Relaxed structures: I-43m Pd16S7(110) on P-6m2 WC(11-20)

2 cells of Pd16S7(110) on 8 of WC(11-20), with [1-1-1] along [1-102]; the film is strained by +3.9% and −3.3% in the plane and +0.0% along its normal. The learned potential PET-MAD placed the film on the substrate, for up to three pairs of terminations. DFT then relaxed up to 6 Å on each side of the interface, with the rest of the substrate held and the rest of the film rigid, and the same atoms of each slab alone.

The interface (64 C, 64 Pd, 28 S and 64 W atoms), relaxed in r2SCAN+rVV10:
220
Lattice="5.6658 5.0315 0 -11.3315 10.0629 0 0 0 35.84" pbc="T T F"
W 0 2.423 6.544
W -5.666 7.454 6.544
W -2.833 7.454 6.544
W 0 7.454 6.544
W 2.833 7.454 6.544
W -8.499 12.486 6.544
W -5.666 12.486 6.544
W -2.833 12.486 6.544
C -4.248 5.992 6.576
C -1.416 5.992 6.576
C 1.417 5.992 6.576
C 4.25 5.992 6.576
C -9.914 11.024 6.576
C -7.081 11.024 6.576
C -4.248 11.024 6.576
C -1.416 11.024 6.576
W 0.001 0.006 7.84
W -5.665 5.037 7.84
W -2.832 5.037 7.84
W 0.001 5.037 7.84
W 2.834 5.037 7.84
W -8.498 10.069 7.84
W -5.665 10.069 7.84
W -2.832 10.069 7.84
C -1.417 3.365 7.872
C 1.415 3.365 7.872
C -7.083 8.396 7.872
C -4.25 8.396 7.872
C -1.417 8.396 7.872
C 1.415 8.396 7.872
C -7.083 13.428 7.872
C -4.25 13.428 7.872
W -2.833 2.526 9.341
W 0 2.526 9.341
W 2.833 2.526 9.341
C -4.251 5.867 9.341
C -1.418 5.867 9.341
C 1.415 5.867 9.341
C 4.248 5.867 9.341
W -8.499 7.557 9.341
W -5.666 7.557 9.341
W -2.833 7.557 9.341
W 0 7.557 9.341
C -9.917 10.899 9.341
C -7.084 10.899 9.341
C -4.251 10.899 9.341
C -1.418 10.899 9.341
W -5.666 12.589 9.341
W 0.001 0 10.786
C -1.419 3.351 10.791
C 1.414 3.351 10.791
W -5.665 5.031 10.786
W -2.832 5.031 10.786
W 0.001 5.031 10.786
W 2.834 5.031 10.786
C -7.084 8.382 10.791
C -4.252 8.382 10.791
C -1.419 8.382 10.791
C 1.414 8.382 10.791
W -8.498 10.063 10.786
W -5.665 10.063 10.786
W -2.832 10.063 10.786
C -7.084 13.414 10.791
C -4.252 13.414 10.791
W 0.001 2.514 12.246
W 2.833 2.515 12.246
C -4.251 5.876 12.234
C -1.417 5.871 12.237
C 1.415 5.87 12.24
C 4.246 5.87 12.235
W -8.5 7.548 12.239
W -5.666 7.548 12.238
W -2.833 7.545 12.237
W 0 7.543 12.24
W 2.833 7.545 12.246
C -9.912 10.906 12.236
C -7.082 10.905 12.239
C -4.252 10.907 12.239
C -1.419 10.909 12.232
W -5.666 12.579 12.245
W 0.003 0.001 13.677
C 1.416 3.345 13.7
C -1.417 3.35 13.695
W -5.666 5.035 13.683
W -2.834 5.03 13.689
W 0.001 5.029 13.692
W 2.837 5.026 13.691
C -7.083 8.396 13.689
C -4.256 8.395 13.687
C -1.42 8.39 13.681
C 1.415 8.383 13.692
W -8.497 10.066 13.689
W -5.67 10.073 13.697
W -2.838 10.069 13.68
C -7.081 13.414 13.698
C -4.254 13.426 13.693
C 4.263 5.856 15.128
W -8.501 7.59 15.14
W -5.668 7.579 15.142
W -2.841 7.564 15.133
W 0.003 7.557 15.146
C -1.429 10.908 15.145
W -2.82 2.517 15.172
W 0.006 2.513 15.159
W 2.838 2.529 15.18
C 1.422 5.848 15.17
C -4.249 5.882 15.155
C -1.423 5.869 15.162
C -9.906 10.884 15.157
C -7.072 10.893 15.165
C -4.279 10.928 15.183
W -5.673 12.611 15.165
C -1.429 3.463 16.448
C -1.438 8.504 16.43
C 1.379 8.511 16.423
C 1.401 3.462 16.46
C -7.059 8.487 16.497
C -4.274 8.519 16.462
W -2.84 10.054 16.539
C -7.083 13.575 16.464
C -4.2 13.562 16.475
W 0.001 0.018 16.608
W -2.828 5.013 16.567
W 0.001 4.994 16.581
W 2.804 5.007 16.58
W -0.009 10.042 16.551
W -8.493 10.054 16.629
W -5.68 10.111 16.633
Pd -1.522 1.894 17.909
Pd -5.683 7.474 17.87
Pd -2.708 7.587 17.878
Pd -2.954 12.56 17.864
Pd 1.25 2.161 18.023
Pd 0.324 7.578 17.969
Pd -7.361 12.233 17.962
S -5.001 11.625 18.547
Pd -1.572 10.385 18.747
Pd -4.219 5.298 18.802
Pd 1.402 4.932 18.91
Pd -1.272 5.511 18.905
S -0.122 0.279 19.022
S -7.869 9.858 19.144
Pd -4.207 9.609 19.215
S -2.497 3.568 19.313
S -3.535 7.572 20.049
Pd 3.749 4.308 20.068
S 0.273 6.845 20.194
Pd -8.68 11.642 20.361
Pd -8.415 7.973 20.549
Pd -0.609 3.037 20.606
Pd -5.635 6.91 20.605
Pd -0.205 9.036 20.617
Pd -5.8 12.207 20.706
S 1.674 3.575 20.966
Pd -6.176 9.599 21.081
Pd -10.502 9.701 21.115
S -1.887 10.807 21.054
Pd -3.099 4.441 21.304
Pd 2.403 6.749 21.25
Pd -1.927 6.882 21.5
S -1.559 1.95 22.792
Pd 0.809 1.999 22.811
Pd 4.239 4.682 22.82
S -4.577 9.746 22.75
S -6.769 12.476 22.798
Pd -4.365 7.452 22.916
S -9.31 8.64 22.864
Pd -8.093 10.606 22.899
Pd 1.529 4.832 22.952
S -4.248 5.17 23.037
Pd -7.138 7.404 23.027
Pd -2.109 9.475 22.974
Pd 0.436 8.109 23.061
S -0.609 6.026 23.156
Pd -0.834 4.046 24.363
Pd -3.667 11.593 24.363
Pd 2.431 6.963 24.468
Pd -2.104 7.187 24.5
Pd -6.068 9.479 24.468
Pd -10.603 9.703 24.5
S 1.457 3.281 24.919
S -1.376 10.828 24.919
Pd -3.39 4.784 25.037
Pd -6.223 12.331 25.037
Pd -0.222 8.877 25.544
Pd -8.721 11.392 25.544
Pd 3.319 4.458 25.558
Pd -5.179 6.973 25.558
S -0.533 0.685 26.07
S 0.881 6.924 26.093
S -3.366 8.233 26.07
S -7.618 9.44 26.093
Pd -1.653 2.641 26.55
Pd -4.486 10.189 26.55
Pd -0.95 5.704 26.571
Pd -3.783 13.251 26.571
Pd 0.802 3.564 27.169
Pd -2.03 11.111 27.169
S -2.817 4.555 27.252
S -5.65 12.102 27.252
Pd 2.196 5.87 27.68
Pd -1.8 8.332 27.713
Pd -6.303 8.386 27.68
Pd -10.299 10.848 27.713
Pd -5.177 5.262 27.799
Pd -8.01 12.809 27.799
Pd -2.842 6.2 28.912
Pd -5.675 13.747 28.912
Pd -3.518 3.219 28.986
Pd -6.351 10.766 28.986
Pd -1.132 1.853 29.102
Pd -3.965 9.4 29.102
S 3.581 4.762 29.176
Pd -0.157 6.083 29.155
S -4.918 7.278 29.176
Pd -8.656 8.599 29.155
S 0.031 3.805 29.318
S -0.156 8.398 29.306
S -8.654 10.914 29.306
S -2.802 11.353 29.318

The strained slab of I-43m Pd16S7(110) alone (64 Pd and 28 S atoms), relaxed in r2SCAN+rVV10:
92
Lattice="5.6658 5.0315 0 -11.3315 10.0629 0 0 0 24" pbc="T T F"
Pd -5.047 5.095 6.475
Pd -1.326 8.016 6.543
Pd -9.825 10.533 6.543
Pd -7.88 12.642 6.475
S -2.908 4.293 6.65
S -5.74 11.84 6.65
Pd 2.014 5.579 6.676
Pd -6.485 8.093 6.676
Pd 0.834 3.183 7.159
Pd -1.999 10.729 7.159
Pd -1.758 2.405 7.256
Pd -4.592 9.951 7.256
Pd -1.052 5.449 7.381
Pd -3.884 12.997 7.381
S -0.536 0.507 7.539
S -3.369 8.053 7.537
S 0.604 6.916 7.731
S -7.894 9.432 7.731
Pd 3.42 4.351 8.535
Pd -5.079 6.867 8.535
Pd -0.225 8.884 8.794
Pd -8.724 11.399 8.794
Pd -3.308 4.64 8.932
Pd -6.141 12.188 8.932
S 1.512 3.297 9.296
S -1.32 10.845 9.296
Pd 2.266 6.928 9.383
Pd -2.199 7.108 9.361
Pd -6.232 9.444 9.383
Pd -10.697 9.624 9.362
Pd -0.794 3.789 9.549
Pd -3.627 11.336 9.548
S -1.709 1.976 10.985
S -0.877 6.057 11.036
S -9.376 8.572 11.036
S -4.542 9.523 10.985
Pd 0.729 1.846 11.074
Pd 4.12 4.707 11.117
S -4.078 4.929 11.064
Pd 1.369 4.87 11.057
Pd -4.379 7.222 11.117
Pd -7.129 7.386 11.057
Pd -2.104 9.393 11.073
S -6.911 12.476 11.064
Pd 0.378 8.005 11.193
Pd -8.12 10.521 11.192
Pd -0.876 3.972 12.54
Pd -3.709 11.52 12.54
Pd 2.388 6.89 12.645
Pd -6.111 9.405 12.645
Pd -2.147 7.113 12.676
Pd -10.645 9.629 12.676
S 1.415 3.208 13.095
S -1.418 10.755 13.095
Pd -3.432 4.711 13.213
Pd -6.265 12.258 13.213
Pd 3.277 4.384 13.735
Pd -5.222 6.9 13.735
Pd -0.265 8.803 13.72
Pd -8.763 11.319 13.72
S -0.575 0.612 14.247
S -3.408 8.159 14.247
S 0.839 6.851 14.27
S -7.66 9.366 14.27
Pd -1.695 2.568 14.726
Pd -0.992 5.63 14.748
Pd -4.528 10.115 14.726
Pd -3.825 13.177 14.748
Pd 0.76 3.49 15.346
Pd -2.073 11.038 15.346
S -2.86 4.482 15.428
S -5.692 12.029 15.428
Pd 2.153 5.796 15.856
Pd -6.345 8.312 15.856
Pd -1.843 8.259 15.889
Pd -10.341 10.774 15.889
Pd -5.219 5.189 15.975
Pd -8.052 12.736 15.975
Pd -2.884 6.127 17.088
Pd -5.717 13.674 17.088
Pd 2.105 8.177 17.163
Pd -6.394 10.692 17.163
Pd -1.174 1.779 17.278
Pd -0.2 6.009 17.332
Pd -8.698 8.525 17.332
Pd -4.007 9.326 17.278
S 3.538 4.688 17.352
S -4.961 7.204 17.352
S -0.011 3.732 17.494
S -0.198 8.324 17.483
S -8.697 10.84 17.483
S -2.844 11.279 17.494

The interface (64 C, 64 Pd, 28 S and 64 W atoms), relaxed in r2SCAN+rVV10:
220
Lattice="5.6658 5.0315 0 -11.3315 10.0629 0 0 0 35.84" pbc="T T F"
W 0 2.423 6.508
C -4.248 5.992 6.541
C -1.416 5.992 6.541
C 1.417 5.992 6.541
C 4.25 5.992 6.541
W -5.666 7.454 6.508
W -2.833 7.454 6.508
W 0 7.454 6.508
W 2.833 7.454 6.508
C -9.914 11.024 6.541
C -7.081 11.024 6.541
C -4.248 11.024 6.541
C -1.416 11.024 6.541
W -8.499 12.486 6.508
W -5.666 12.486 6.508
W -2.833 12.486 6.508
W 0.001 0.006 7.805
C -1.417 3.365 7.837
C 1.415 3.365 7.837
W -5.665 5.037 7.805
W -2.832 5.037 7.805
W 0.001 5.037 7.805
W 2.834 5.037 7.805
C -7.083 8.396 7.837
C -4.25 8.396 7.837
C -1.417 8.396 7.837
C 1.415 8.396 7.837
W -8.498 10.069 7.805
W -5.665 10.069 7.805
W -2.832 10.069 7.805
C -7.083 13.428 7.837
C -4.25 13.428 7.837
W -2.833 2.526 9.306
W 0 2.526 9.306
W 2.833 2.526 9.306
C -4.251 5.867 9.306
C -1.418 5.867 9.306
C 1.415 5.867 9.306
C 4.248 5.867 9.306
W -8.499 7.557 9.306
W -5.666 7.557 9.306
W -2.833 7.557 9.306
W 0 7.557 9.306
C -9.917 10.899 9.306
C -7.084 10.899 9.306
C -4.251 10.899 9.306
C -1.418 10.899 9.306
W -5.666 12.589 9.306
W 0.001 0 10.751
C -1.419 3.351 10.755
C 1.414 3.351 10.755
W -5.665 5.031 10.751
W -2.832 5.031 10.751
W 0.001 5.031 10.751
W 2.834 5.031 10.751
C -7.084 8.382 10.755
C -4.252 8.382 10.755
C -1.419 8.382 10.755
C 1.414 8.382 10.755
W -8.498 10.063 10.751
W -5.665 10.063 10.751
W -2.832 10.063 10.751
C -7.084 13.414 10.755
C -4.252 13.414 10.755
W 0 2.515 12.207
W 2.833 2.514 12.212
C -4.247 5.874 12.196
C -1.414 5.876 12.202
C 1.412 5.877 12.197
C 4.248 5.869 12.197
W -8.499 7.548 12.215
W -5.664 7.547 12.207
W -2.829 7.55 12.212
W 0 7.549 12.214
W 2.832 7.546 12.205
C -9.914 10.904 12.202
C -7.086 10.902 12.202
C -4.25 10.903 12.2
C -1.417 10.907 12.197
W -5.668 12.579 12.213
C -1.418 3.353 13.647
W -5.664 5.034 13.642
W -2.829 5.03 13.641
W 2.83 5.034 13.644
W -5.666 10.059 13.639
W -2.826 10.065 13.646
C 1.411 3.358 13.656
W -0.003 5.039 13.658
C -7.088 8.385 13.659
C -4.24 8.387 13.65
C -1.414 8.386 13.673
C 1.416 8.387 13.658
W -8.503 10.064 13.665
C -7.085 13.417 13.658
C -4.255 13.417 13.674
W -5.664 15.091 13.651
W -2.835 2.526 15.104
W -0.002 2.524 15.102
W 2.826 2.523 15.118
C -4.243 5.886 15.086
C -1.418 5.872 15.129
C 1.395 5.897 15.112
C 4.25 5.864 15.069
W -5.643 7.545 15.098
W 0.003 7.547 15.137
W -2.829 7.551 15.144
C -9.901 10.905 15.129
C -7.099 10.912 15.124
C -4.253 10.918 15.096
C -1.399 10.926 15.093
W -5.679 12.579 15.123
W -2.839 12.571 15.126
C -1.403 3.424 16.392
C 1.41 3.517 16.38
C -7.071 8.468 16.431
C -4.225 8.48 16.438
C 1.407 8.501 16.433
W -2.87 4.984 16.512
W 2.877 5.04 16.511
W 5.611 5.012 16.51
W -5.623 5.056 16.515
C -1.39 8.498 16.522
W -5.617 10.003 16.456
W -2.838 10.076 16.486
C -7.1 13.532 16.451
W -0.028 5.035 16.568
W -8.47 10.045 16.563
C -4.289 13.429 16.603
Pd -1.125 2.078 17.874
S 1.412 5.827 18.329
S -7.277 8.706 18.263
S -1.526 8.822 18.305
S -9.899 11.024 18.33
S -4.777 12.686 18.296
Pd 1.373 3.38 18.425
Pd -7.056 6.273 18.445
Pd 2.094 8.074 18.358
Pd 4.176 3.722 18.532
S -1.649 5.345 18.513
Pd -4.314 6.21 18.477
Pd -4.18 8.948 18.522
Pd -6.299 10.911 18.656
Pd -3.676 11.354 19.845
Pd -2.115 7.096 19.919
Pd 0.213 9.133 19.862
Pd -10.544 9.385 19.934
Pd -0.834 3.795 20.038
Pd -8.397 11.619 20.053
S 4.052 5.234 20.456
Pd 0.518 6.187 20.547
S -4.514 7.699 20.518
Pd -8.012 8.628 20.603
Pd 2.894 7.21 21.004
Pd 2.187 4.039 21.106
Pd -6.346 6.489 21.131
Pd -5.617 9.697 21.107
S -3.874 4.124 21.503
S -6.702 11.654 21.547
S 0.416 2.749 21.626
S -2.502 10.3 21.553
Pd -2.03 5.324 22.097
Pd -1.315 8.406 22.115
Pd -4.858 12.816 22.144
Pd -9.852 10.838 22.162
Pd 4.637 4.951 22.653
S -0.145 6.479 22.73
Pd -3.835 7.476 22.674
S -8.651 8.941 22.789
Pd -1.177 2.77 23.217
Pd -5.143 5.066 23.187
Pd -4.01 10.317 23.217
Pd -7.976 12.613 23.187
Pd 2.087 5.686 23.321
Pd -6.412 8.201 23.321
Pd 0.845 1.676 24.676
Pd -1.988 9.223 24.676
S 2.071 3.632 24.812
Pd -0.166 4.75 24.822
S 5.308 4.751 24.794
Pd -2.902 4.977 24.791
S -6.427 6.147 24.812
S -3.191 7.267 24.794
Pd 0.472 7.871 24.788
Pd -8.027 10.386 24.788
Pd -2.998 12.297 24.822
Pd -5.734 12.524 24.791
S -2.748 2.678 24.88
S -5.581 10.225 24.88
Pd 2.034 5.941 26.3
Pd -6.465 8.457 26.3
Pd -1.057 2.741 26.488
Pd -5.11 5.106 26.509
Pd -3.89 10.288 26.488
Pd -7.943 12.653 26.509
S -0.242 6.367 26.557
S -8.74 8.883 26.557
Pd 4.493 5.033 26.907
Pd -4.005 7.549 26.907
Pd -1.388 8.284 27.069
Pd -9.887 10.8 27.069
Pd -2.117 5.334 27.355
Pd -4.95 12.881 27.355
S 0.59 2.686 28.171
S -2.242 10.233 28.171
S -3.903 4.238 28.343
S -6.736 11.786 28.343
Pd 2.148 4.268 28.461
Pd -6.35 6.783 28.461
Pd 2.892 7.32 28.609
Pd -5.606 9.836 28.609
Pd 0.305 6.47 28.739
Pd -8.194 8.986 28.739
S 4.029 5.396 29.17
S -4.47 7.912 29.17
Pd -0.799 4.009 29.26
Pd -0.328 9.221 29.287
Pd -3.632 11.556 29.26
Pd -8.826 11.737 29.287
Pd -2.299 7.154 29.358
Pd -10.797 9.669 29.358

The strained slab of I-43m Pd16S7(110) alone (64 Pd and 28 S atoms), relaxed in r2SCAN+rVV10:
92
Lattice="5.6658 5.0315 0 -11.3315 10.0629 0 0 0 25.6" pbc="T T F"
S 1.38 5.875 7.24
S -7.119 8.391 7.24
S -1.333 8.856 7.264
S -9.832 11.372 7.264
S -2.318 4.963 7.426
S -5.151 12.51 7.426
Pd 1.411 3.613 7.457
Pd 2.448 7.867 7.508
Pd -6.051 10.382 7.508
Pd -1.422 11.16 7.457
Pd -0.75 1.497 7.733
Pd -4.33 6.081 7.746
Pd -3.582 9.045 7.733
Pd -7.163 13.628 7.747
Pd -1.908 6.974 8.72
Pd -10.406 9.49 8.72
Pd 0.271 8.982 8.905
Pd -8.228 11.497 8.905
Pd -0.941 3.915 8.976
Pd -3.774 11.462 8.976
S 4.106 5.199 9.395
Pd 0.57 6.158 9.386
S -4.392 7.715 9.395
Pd -7.929 8.674 9.386
Pd 2.234 4.037 10.032
Pd -6.264 6.553 10.032
Pd 2.947 7.121 10.066
Pd -5.551 9.636 10.066
S 0.397 2.855 10.561
S -3.841 4.045 10.574
S -2.436 10.402 10.562
S -6.674 11.592 10.574
Pd -2.023 5.301 11.092
Pd -1.311 8.429 11.052
Pd -9.81 10.945 11.052
Pd -4.857 12.848 11.092
Pd 4.702 4.955 11.581
S -0.124 6.487 11.596
Pd -3.796 7.471 11.581
S -8.623 9.003 11.596
Pd -5.128 5.079 12.14
Pd -7.961 12.626 12.14
Pd -1.163 2.784 12.17
Pd -3.995 10.331 12.17
Pd 2.102 5.699 12.274
Pd -6.397 8.215 12.274
Pd 0.86 1.689 13.629
Pd -1.973 9.236 13.629
S 5.323 4.765 13.747
Pd -2.887 4.99 13.744
S -3.176 7.281 13.747
Pd 0.487 7.884 13.742
Pd -8.012 10.4 13.742
Pd -5.72 12.537 13.744
S -2.733 2.692 13.833
S 2.086 3.645 13.765
Pd -0.151 4.763 13.775
S -6.413 6.161 13.765
S -5.566 10.239 13.833
Pd -2.984 12.31 13.775
Pd 2.048 5.955 15.253
Pd -6.45 8.471 15.253
Pd -1.042 2.754 15.441
Pd -3.875 10.301 15.441
Pd -5.095 5.12 15.462
S -0.227 6.381 15.51
S -8.725 8.896 15.51
Pd -7.928 12.667 15.462
Pd 4.508 5.047 15.86
Pd -3.99 7.563 15.86
Pd -1.374 8.298 16.022
Pd -9.872 10.813 16.022
Pd -2.102 5.347 16.308
Pd -4.935 12.894 16.308
S 0.605 2.7 17.124
S -2.228 10.247 17.124
S -3.888 4.252 17.296
S -6.721 11.799 17.296
Pd 2.163 4.281 17.414
Pd -6.336 6.797 17.414
Pd 2.907 7.334 17.562
Pd -5.591 9.85 17.562
Pd 0.32 6.484 17.692
Pd -8.179 9 17.692
S 4.043 5.41 18.123
S -4.455 7.926 18.123
Pd -0.785 4.022 18.213
Pd -0.313 9.235 18.24
Pd -3.617 11.569 18.213
Pd -8.812 11.75 18.24
Pd -2.284 7.167 18.311
Pd -10.783 9.683 18.311
